Relaxed structures from a DFT study of Zr in place of Hf at the 180° domain wall on (010) in polar orthorhombic (Pca21) Hf0.5Zr0.5O2

They can include metastable forms and reference structures, such as a clean host or a free molecule. Learned potentials proposed many of the starting structures, and made any amorphous part.

The defect with the wall at one place (Hf35O144Zr37), relaxed in r2SCAN+rVV10:
216
Lattice="5.0629 5.2509 0 -5.0629 5.2509 0 -0.0001 0.0004 45.5355" pbc="T T T"
O -1.299 4.1 0.021
O 3.764 4.1 0.021
O -3.851 6.316 0.023
O 1.212 6.316 0.023
Hf 0.004 2.555 1.214
Zr -2.485 5.345 1.239
Zr 2.578 5.345 1.239
Hf 0.004 7.806 1.214
O 1.731 1.954 2.243
O 1.731 7.205 2.243
O -0.796 6.06 2.283
O 4.267 6.06 2.282
O -0.873 3.468 2.801
O -0.873 8.719 2.801
O -3.406 4.544 2.851
O 1.657 4.545 2.851
Zr -2.59 2.797 3.89
Zr 2.474 2.797 3.89
Hf -0.06 5.133 3.909
Hf -0.06 10.384 3.909
O -1.299 1.458 4.904
O -3.845 6.477 4.902
O 1.218 6.477 4.902
O -1.299 6.709 4.904
O 1.217 3.86 5.26
O -1.298 4.073 5.259
O 3.765 4.073 5.259
O 1.217 9.111 5.26
Hf -0.044 2.494 6.259
Zr -2.574 5.436 6.265
Zr 2.489 5.436 6.265
Hf -0.044 7.745 6.259
O 1.775 1.979 7.242
O 1.775 7.23 7.242
O -0.746 6.001 7.268
O 4.317 6.001 7.268
O -0.754 3.377 7.943
O -0.754 8.628 7.943
O -3.295 4.603 7.97
O 1.768 4.603 7.97
Zr -2.584 2.816 8.949
Zr 2.478 2.816 8.949
Hf -0.054 5.114 8.956
Hf -0.054 10.365 8.956
O -1.307 1.432 9.932
O -3.853 6.5 9.93
O 1.21 6.5 9.93
O -1.307 6.683 9.932
O 1.21 3.876 10.323
O -1.306 4.057 10.321
O 3.756 4.057 10.321
O 1.21 9.127 10.323
Hf -0.053 2.487 11.296
Zr -2.583 5.442 11.303
Zr 2.479 5.442 11.303
Hf -0.053 7.738 11.296
O 1.778 1.983 12.275
O -0.743 5.995 12.302
O 4.32 5.995 12.302
O 1.778 7.234 12.275
O -0.743 3.369 12.991
O -3.285 4.608 13.017
O 1.778 4.608 13.017
O -0.742 8.62 12.991
Zr -2.584 2.816 13.989
Zr 2.479 2.816 13.989
Hf -0.053 5.112 13.996
Hf -0.053 10.363 13.995
O -1.307 1.431 14.971
O -3.854 6.501 14.97
O 1.209 6.5 14.97
O -1.307 6.682 14.972
O 1.209 3.874 15.363
O -1.307 4.057 15.361
O 3.756 4.057 15.361
O 1.209 9.125 15.363
Hf -0.055 2.487 16.335
Zr -2.586 5.44 16.343
Zr 2.478 5.44 16.343
Hf -0.055 7.739 16.335
O 1.766 1.976 17.323
O 4.309 6.001 17.349
O 1.767 7.227 17.322
O -0.755 6.002 17.35
O -0.748 3.373 18.024
O -0.746 8.625 18.024
O -3.288 4.604 18.052
O 1.773 4.603 18.051
Zr -2.575 2.809 19.026
Zr 2.49 2.809 19.026
Hf -0.045 5.116 19.031
Hf -0.045 10.37 19.034
O -1.3 1.446 20.03
O -3.847 6.484 20.038
O 1.214 6.483 20.03
O -1.301 6.696 20.035
O 1.217 3.845 20.39
O -1.299 4.081 20.389
O 3.763 4.083 20.386
O 1.217 9.1 20.392
Hf -0.063 2.506 21.384
Zr -2.589 5.42 21.402
Zr 2.467 5.419 21.399
Hf -0.061 7.755 21.384
O 1.648 7.161 22.447
O 1.634 1.895 22.466
O -0.879 6.09 22.493
O 4.171 6.094 22.485
O -0.794 3.428 23.014
O -3.32 4.561 23.049
O 1.727 4.569 23.044
O -0.807 8.68 23.003
Zr -2.485 2.715 24.057
Zr 2.582 2.719 24.057
Hf 0.008 5.179 24.08
Zr 0.015 10.448 24.077
O -1.299 1.481 25.29
O 1.219 3.694 25.273
O -1.296 4.178 25.311
O 3.767 4.177 25.309
O -3.842 6.401 25.329
O 1.216 6.392 25.301
O -1.291 6.726 25.274
O 1.225 8.939 25.282
Hf -0.086 2.693 26.507
Zr -2.658 5.145 26.532
Zr 2.403 5.153 26.526
Hf -0.091 7.941 26.503
O -1.813 3.293 27.537
O -1.817 8.542 27.531
O 0.712 4.438 27.571
O 0.711 9.687 27.574
O 0.783 1.781 28.1
O -1.741 5.954 28.141
O 3.32 5.951 28.142
O 0.789 7.028 28.089
Hf -0.026 0.112 29.2
Hf -0.025 5.362 29.199
Zr -2.559 7.7 29.181
Zr 2.504 7.698 29.181
O 1.213 3.787 30.195
O -1.303 4.019 30.193
O 3.759 4.019 30.192
O 1.213 9.037 30.195
O 1.212 6.422 30.548
O -1.303 1.385 30.552
O -3.85 6.422 30.551
O -1.303 6.636 30.55
Hf -0.042 2.75 31.55
Hf -0.043 8.001 31.55
Zr -2.575 5.059 31.556
Zr 2.487 5.059 31.556
O -1.86 3.265 32.533
O -1.86 8.517 32.533
O 0.66 4.494 32.559
O 0.661 9.745 32.56
O 0.667 1.866 33.234
O 0.667 7.116 33.233
O -1.854 5.892 33.26
O 3.209 5.892 33.261
Hf -0.035 0.129 34.247
Hf -0.035 5.38 34.247
Zr -2.567 7.68 34.239
Zr 2.496 7.68 34.239
O 1.218 3.809 35.225
O -1.298 3.996 35.224
O 3.764 3.996 35.224
O 1.218 9.06 35.225
O -1.299 1.37 35.612
O -3.845 6.434 35.611
O 1.217 6.434 35.611
O -1.299 6.621 35.612
Hf -0.035 2.754 36.588
Zr -2.568 5.054 36.596
Zr 2.495 5.054 36.595
Hf -0.035 8.005 36.588
O -1.855 3.266 37.576
O 0.666 4.49 37.602
O -1.855 8.517 37.576
O 0.666 9.741 37.603
O 0.658 1.867 38.276
O -1.862 5.89 38.302
O 3.201 5.89 38.303
O 0.658 7.118 38.276
Hf -0.045 0.123 39.285
Hf -0.045 5.374 39.285
Zr -2.578 7.683 39.279
Zr 2.485 7.683 39.279
O 1.209 3.795 40.286
O -1.306 4.009 40.285
O 3.757 4.009 40.285
O 1.209 9.046 40.287
O -1.307 1.392 40.643
O -3.854 6.41 40.641
O 1.209 6.41 40.64
O -1.307 6.643 40.643
Hf -0.029 2.735 41.635
Hf -0.029 7.986 41.635
Zr -2.563 5.071 41.654
Zr 2.5 5.071 41.654
O -1.744 3.325 42.695
O 0.785 4.399 42.745
O -1.744 8.576 42.695
O 0.785 9.65 42.745
O 0.707 1.807 43.262
O -1.82 5.914 43.301
O 3.243 5.915 43.301
O 0.707 7.058 43.262
Zr 2.395 2.524 44.305
Hf -0.094 5.314 44.33
Hf 4.968 5.314 44.33
Zr 2.395 7.775 44.305
O -1.303 1.553 45.522
O 1.21 3.769 45.525
O -1.303 6.804 45.522
O 1.21 9.02 45.526

The defect with the wall at one place (Hf35O144Zr37), relaxed in r2SCAN+rVV10:
216
Lattice="5.0629 5.2509 0 -5.0629 5.2509 0 -0.0001 0.0004 45.5355" pbc="T T T"
O -1.3 4.099 0.021
O 3.763 4.099 0.021
O -3.852 6.315 0.023
O 1.211 6.315 0.023
Hf 0.003 2.555 1.214
Zr -2.486 5.345 1.239
Zr 2.577 5.345 1.239
Hf 0.003 7.806 1.214
O 1.731 1.956 2.242
O 1.731 7.207 2.243
O -0.797 6.062 2.283
O 4.266 6.062 2.282
O -0.874 3.47 2.801
O -3.408 4.546 2.85
O -0.874 8.721 2.801
O 1.656 4.546 2.851
Zr -2.59 2.799 3.89
Zr 2.473 2.799 3.89
Hf -0.061 5.135 3.909
Hf -0.061 10.386 3.909
O -1.299 1.46 4.904
O -3.846 6.479 4.901
O 1.217 6.479 4.901
O -1.299 6.711 4.904
O 1.217 3.862 5.26
O -1.298 4.075 5.259
O 3.765 4.075 5.259
O 1.217 9.113 5.26
Hf -0.044 2.496 6.258
Zr -2.574 5.439 6.265
Zr 2.489 5.439 6.265
Hf -0.044 7.747 6.259
O 1.775 1.982 7.241
O 1.775 7.233 7.241
O -0.745 6.003 7.267
O 4.317 6.003 7.267
O -0.753 3.38 7.943
O -0.753 8.631 7.943
O -3.295 4.606 7.97
O 1.768 4.606 7.97
Zr -2.584 2.819 8.948
Zr 2.479 2.819 8.948
Hf -0.054 5.117 8.956
Hf -0.054 10.367 8.956
O -1.306 1.435 9.931
O -3.853 6.504 9.929
O 1.21 6.503 9.929
O -1.306 6.686 9.931
O 1.21 3.879 10.322
O -1.306 4.06 10.321
O 3.757 4.059 10.321
O 1.21 9.13 10.322
Hf -0.052 2.489 11.295
Zr -2.583 5.446 11.302
Zr 2.48 5.446 11.302
Hf -0.052 7.74 11.295
O 1.78 1.987 12.274
O -0.741 5.997 12.3
O 4.322 5.997 12.3
O 1.78 7.238 12.274
O -0.741 3.372 12.991
O -3.284 4.612 13.018
O 1.78 4.612 13.018
O -0.741 8.623 12.991
Zr -2.583 2.821 13.989
Zr 2.479 2.82 13.989
Hf -0.053 5.114 13.996
Hf -0.053 10.365 13.995
O 1.209 1.255 14.966
O -1.307 1.432 14.968
O 1.21 6.506 14.967
O -1.307 6.683 14.968
O 1.21 3.881 15.364
O -1.306 4.058 15.362
O 3.756 4.058 15.362
O 1.21 9.131 15.364
Hf -0.052 2.488 16.334
Zr -2.584 5.446 16.341
Zr 2.48 5.446 16.341
Hf -0.053 7.74 16.334
O 1.78 1.987 17.312
O -0.741 5.998 17.339
O 4.323 5.997 17.339
O 1.779 7.237 17.312
O -0.74 3.372 18.029
O -0.739 8.622 18.03
O -3.282 4.613 18.057
O 1.78 4.612 18.057
Zr -2.583 2.82 19.027
Zr 2.482 2.82 19.027
Hf -0.052 5.114 19.032
Hf -0.052 10.366 19.035
O -1.307 1.434 20.006
O -3.852 6.505 20.009
O 1.209 6.504 20.006
O -1.306 6.684 20.01
O 1.211 3.876 20.401
O -1.305 4.059 20.4
O 3.757 4.06 20.4
O 1.211 9.129 20.403
Hf -0.054 2.492 21.373
Zr -2.582 5.444 21.381
Zr 2.475 5.443 21.38
Hf -0.052 7.739 21.375
O 1.761 1.971 22.369
O -0.749 6 22.386
O 4.304 6.003 22.377
O 1.768 7.228 22.363
O -0.737 3.37 23.069
O -3.271 4.6 23.091
O 1.781 4.604 23.092
O -0.749 8.618 23.062
Zr -2.571 2.813 24.07
Zr 2.491 2.811 24.07
Hf -0.04 5.121 24.075
Zr -0.044 10.379 24.071
O -1.299 1.458 25.088
O -3.836 6.491 25.087
O 1.221 6.486 25.075
O -1.293 6.7 25.074
O 1.22 3.854 25.434
O -1.294 4.089 25.43
O 3.764 4.081 25.436
O 1.226 9.099 25.44
Hf -0.056 2.512 26.431
Zr -2.584 5.422 26.449
Zr 2.475 5.425 26.448
Hf -0.057 7.76 26.427
O 1.656 1.918 27.495
O -0.871 6.095 27.536
O 4.19 6.096 27.539
O 1.655 7.168 27.49
O -0.796 3.438 28.055
O -3.329 4.58 28.096
O 1.732 4.58 28.095
O -0.793 8.687 28.055
Zr -2.483 2.719 29.099
Zr 2.581 2.72 29.099
Hf 0.006 5.181 29.125
Hf 0.006 10.432 29.124
O -1.297 1.474 30.318
O 1.214 3.69 30.316
O -1.297 6.724 30.317
O 1.215 8.94 30.316
O -1.3 4.177 30.354
O 3.763 4.178 30.354
O -3.851 6.392 30.352
O 1.212 6.392 30.35
Hf -0.092 2.686 31.544
Hf -0.092 7.937 31.544
Zr -2.666 5.147 31.57
Zr 2.397 5.148 31.569
O -1.816 3.287 32.575
O 0.712 4.428 32.615
O -1.817 8.538 32.574
O 0.711 9.679 32.615
O 0.787 1.769 33.129
O 0.787 7.02 33.128
O -1.742 5.949 33.178
O 3.321 5.949 33.178
Hf -0.03 0.105 34.238
Hf -0.03 5.356 34.238
Zr -2.564 7.695 34.219
Zr 2.499 7.695 34.219
O 1.208 3.778 35.237
O -1.308 4.017 35.234
O 3.754 4.017 35.234
O 1.208 9.029 35.237
O -1.308 1.383 35.588
O -3.856 6.414 35.587
O 1.207 6.414 35.587
O -1.308 6.634 35.587
Hf -0.046 2.743 36.59
Zr -2.579 5.056 36.597
Zr 2.484 5.056 36.597
Hf -0.046 7.993 36.59
O -1.851 3.268 37.582
O 0.67 4.48 37.608
O -1.851 8.519 37.582
O 0.67 9.731 37.609
O 0.67 1.855 38.266
O -1.852 5.894 38.292
O 3.211 5.894 38.292
O 0.67 7.106 38.266
Hf -0.046 0.117 39.284
Hf -0.046 5.368 39.284
Zr -2.579 7.682 39.277
Zr 2.483 7.682 39.277
O 1.207 3.789 40.288
O -1.308 4.009 40.287
O 3.755 4.009 40.287
O 1.207 9.04 40.288
O -1.31 1.391 40.64
O -3.856 6.404 40.638
O 1.207 6.404 40.638
O -1.31 6.642 40.64
Hf -0.031 2.731 41.635
Hf -0.031 7.982 41.635
Zr -2.565 5.07 41.654
Zr 2.498 5.07 41.654
O -1.744 3.323 42.696
O 0.786 4.394 42.746
O -1.744 8.574 42.697
O 0.786 9.645 42.746
O 0.709 1.803 43.259
O -1.819 5.913 43.3
O 3.244 5.913 43.299
O 0.709 7.053 43.259
Zr 2.394 2.523 44.304
Hf -0.094 5.311 44.33
Hf 4.968 5.311 44.33
Zr 2.394 7.774 44.304
O -1.304 1.552 45.52
O 1.209 3.768 45.524
O -1.304 6.803 45.521
O 1.209 9.019 45.524
